Relaxed point defects in W3Te2Se4 (C2/c)

Each is one defect in a periodic cell, named by the atoms that it adds and removes. Nearby atoms may have rearranged, and its site needn't be the most stable one. Unless it was free, the lattice is the bulk crystal's, which may come from another functional.

W in place of one Te atom (Se24Te11W19, charge +1, atomic moments summing to 0.8 μB), relaxed in r2SCAN+rVV10:
54
Lattice="10.1129 0 0.0543 5.0565 8.7646 0.0271 -0.4012 0 13.736" pbc="T T T"
Te 1.649 0.937 1.458
Te 11.744 6.784 1.521
Se 5.05 1.008 1.722
W 6.732 3.873 1.682
Se 5.075 6.753 1.711
Se 8.398 1.002 1.798
Se 10.045 3.837 1.761
Se 3.376 3.868 1.769
Se 8.35 6.771 1.822
W 3.322 1.892 3.357
W 10.105 1.925 3.411
W 6.699 2.029 3.397
W 8.293 4.743 3.394
W 5.109 4.834 3.379
W 11.721 4.828 3.411
W 13.46 7.737 3.39
W 6.657 7.79 3.402
W 10.063 7.809 3.395
Se 1.643 0.958 5.002
Se 4.994 0.962 5.006
Se 4.997 6.801 5.03
Se 11.751 6.803 4.984
Se 10.082 3.852 5.051
Te 3.323 3.855 5.23
Se 6.697 3.885 5.152
Te 8.396 0.926 5.272
Te 8.378 6.809 5.266
Te 6.394 1.967 8.498
Te 11.444 4.899 8.534
Te 6.4 7.82 8.51
Se 4.708 4.899 8.71
Se 3.028 1.964 8.769
Se 9.775 1.977 8.751
Se 8.086 4.888 8.799
Se 9.765 7.812 8.753
Se 13.14 7.807 8.827
W 1.311 1.017 10.365
W 4.719 0.963 10.377
W 8.106 1.023 10.386
W 3.05 3.942 10.356
W 6.359 3.933 10.369
W 9.765 3.885 10.414
W 4.721 6.804 10.377
W 8.101 6.855 10.4
W 11.419 6.859 10.419
Se 6.378 1.981 11.984
Se 4.695 4.879 12.03
Se 11.438 4.891 12.011
Se 6.378 7.814 11.986
Se 9.743 1.968 12.06
Se 9.743 7.813 12.061
Te 3.023 1.983 12.226
Te 8.032 4.876 12.276
Te 13.134 7.824 12.28

W in place of one Te atom (Se24Te11W19, charge -1, atomic moments summing to 2.5 μB), loosely relaxed in r2SCAN+rVV10:
54
Lattice="10.1129 0 0.0543 5.0565 8.7646 0.0271 -0.4012 0 13.736" pbc="T T T"
Te 1.61 0.919 1.515
Te 11.722 6.761 1.575
Se 5.023 0.982 1.735
W 6.517 3.791 1.727
Se 8.345 0.97 1.828
Se 3.371 3.848 1.798
Se 10.014 3.84 1.766
Se 5.024 6.74 1.752
Se 8.328 6.745 1.821
W 8.22 4.71 3.343
W 3.311 1.875 3.385
W 6.652 1.93 3.449
W 10.03 1.925 3.427
W 11.702 4.798 3.446
W 6.613 7.737 3.422
W 13.436 7.73 3.447
W 10.031 7.794 3.427
W 5.011 4.871 3.455
Se 1.598 0.938 4.991
Se 11.709 6.775 5.018
Se 4.954 0.918 5.066
Se 6.648 3.855 5.128
Se 10.004 3.861 5.057
Se 4.959 6.811 5.104
Te 8.368 0.91 5.327
Te 3.269 3.829 5.286
Te 8.346 6.74 5.265
Te 6.429 1.996 8.493
Te 11.483 4.923 8.525
Te 6.435 7.849 8.499
Se 9.809 2.003 8.743
Se 4.749 4.924 8.704
Se 9.804 7.839 8.74
Se 3.064 1.987 8.762
Se 8.122 4.912 8.785
Se 13.178 7.833 8.821
W 1.345 1.045 10.36
W 4.753 0.988 10.373
W 8.141 1.049 10.382
W 9.8 3.913 10.403
W 3.09 3.963 10.35
W 6.399 3.963 10.367
W 4.757 6.829 10.372
W 8.141 6.879 10.385
W 11.455 6.886 10.411
Se 6.413 2.01 11.984
Se 4.737 4.903 12.03
Se 11.475 4.916 12.002
Se 6.419 7.838 11.98
Se 9.778 1.996 12.057
Se 9.779 7.836 12.055
Te 3.056 2.006 12.232
Te 8.081 4.91 12.276
Te 13.167 7.847 12.285

One W vacancy (Se64Te32W47, charge -5, atomic moments summing to 0.8 μB), relaxed in r2SCAN+rVV10:
143
Lattice="-10.1129 -11.6862 -0.0543 10.1129 -11.6862 0.0543 9.7117 0 13.7903" pbc="T T T"
Te -3.438 -13.711 1.523
Te 1.536 -22.454 1.586
Te 1.587 -16.607 1.567
Te 6.609 -13.682 1.604
Te 1.595 -10.759 1.566
Te -3.544 -7.882 1.565
Te 6.626 -7.834 1.61
Te 1.571 -4.888 1.588
Se -0.094 -19.531 1.794
Se -1.774 -16.601 1.838
Se 4.941 -16.567 1.781
Se -0.075 -13.681 1.782
Se -5.103 -10.805 1.792
Se -1.723 -10.779 1.78
Se 4.95 -10.752 1.807
Se -0.106 -7.831 1.778
Se -1.825 -4.917 1.828
Se 4.956 -4.89 1.825
Se -0.149 -2.007 1.76
Se 3.262 -13.667 1.854
Se -6.85 -13.588 1.887
Se 8.274 -10.762 1.865
Se 3.257 -7.81 1.866
Se 3.238 -19.539 1.958
W -3.482 -15.64 3.439
W -0.086 -15.588 3.439
W -5.022 -12.705 3.432
W -1.751 -12.724 3.419
W -3.404 -9.876 3.403
W -0.089 -9.767 3.43
W -1.801 -6.894 3.408
W -0.158 -3.909 3.446
W 1.501 -18.501 3.472
W 4.915 -18.428 3.456
W 3.283 -15.632 3.455
W 6.566 -15.636 3.482
W 1.559 -12.709 3.456
W 4.925 -12.661 3.47
W 8.309 -12.731 3.478
W 11.519 -12.741 3.531
W 3.285 -9.794 3.451
W 6.571 -9.808 3.492
W 9.904 -9.758 3.483
W 1.529 -6.862 3.457
W 8.345 -6.886 3.483
W 4.94 -6.812 3.473
W 3.279 -3.934 3.467
Se 6.566 -19.558 5.015
Se -5.115 -10.766 5.017
Se 11.652 -10.742 5.016
Se 1.572 -16.575 5.081
Se -3.416 -13.706 5.071
Se -0.111 -13.678 5.094
Se 6.594 -13.675 5.082
Se 4.91 -10.754 5.137
Se 1.575 -10.744 5.054
Se -0.15 -7.838 5.086
Se 6.613 -7.825 5.081
Se 1.548 -4.887 5.051
Se 4.929 -4.893 5.129
Se 4.908 -16.587 5.152
Se 9.909 -13.712 5.19
Se 9.984 -7.854 5.15
Te 3.238 -19.539 5.324
Te -1.778 -16.618 5.307
Te 3.249 -13.68 5.338
Te -1.759 -10.777 5.322
Te 3.242 -7.826 5.326
Te 3.257 -1.913 5.296
Te 8.274 -16.637 5.353
Te 8.283 -10.774 5.371
Te 6.445 -21.35 8.441
Te 1.382 -12.578 8.441
Te 1.382 -6.745 8.44
Te 6.437 -15.502 8.46
Te 11.495 -12.577 8.462
Te 6.432 -9.657 8.468
Te 11.502 -6.741 8.456
Te 6.441 -3.82 8.466
Se 4.761 -18.433 8.651
Se 8.129 -18.444 8.747
Se -0.289 -15.507 8.65
Se 3.069 -15.513 8.72
Se 9.822 -15.512 8.696
Se -1.981 -12.595 8.7
Se 4.762 -12.583 8.677
Se 8.123 -12.594 8.745
Se 14.881 -12.587 8.711
Se -0.288 -9.668 8.65
Se 3.069 -9.674 8.733
Se 9.818 -9.662 8.692
Se 8.126 -6.754 8.75
Se 4.762 -6.747 8.678
Se 3.072 -3.832 8.719
Se 13.185 -9.67 8.763
W 8.152 -22.307 10.346
W 6.4 -19.39 10.345
W 1.352 -16.478 10.318
W 4.749 -16.525 10.326
W 8.147 -16.47 10.338
W -0.3 -13.593 10.315
W 9.811 -13.591 10.349
W 3.092 -13.542 10.319
W 4.748 -10.674 10.344
W 1.347 -10.626 10.337
W 8.146 -10.624 10.34
W 3.09 -7.705 10.326
W 4.749 -4.835 10.335
W 8.151 -4.786 10.345
W 6.402 -1.856 10.346
W 9.808 -19.444 10.363
W 11.463 -16.471 10.376
W 6.403 -13.546 10.351
W 13.204 -13.539 10.358
W 14.869 -10.677 10.371
W 11.459 -10.629 10.362
W 6.404 -7.701 10.356
W 9.811 -7.748 10.359
W 13.204 -7.691 10.355
Se 6.425 -15.521 11.939
Se 1.374 -12.592 11.935
Se 6.431 -3.827 11.943
Se 9.791 -21.357 12.036
Se 4.728 -18.433 11.989
Se 11.484 -18.437 11.98
Se 9.788 -15.506 12.011
Se 4.734 -12.588 12.004
Se 11.486 -12.592 11.962
Se 14.842 -12.583 12.039
Se 6.43 -9.675 11.95
Se 9.793 -9.668 12.011
Se 16.536 -9.672 11.991
Se 11.49 -6.755 11.971
Se 4.729 -6.743 12.003
Se 9.795 -3.829 12.019
Te 8.11 -18.428 12.23
Te 3.061 -15.506 12.203
Te 8.119 -12.583 12.228
Te 3.059 -9.662 12.229
Te 13.173 -9.661 12.237
Te 8.118 -6.743 12.237
Te 8.117 -0.894 12.238
Te 13.171 -15.497 12.253
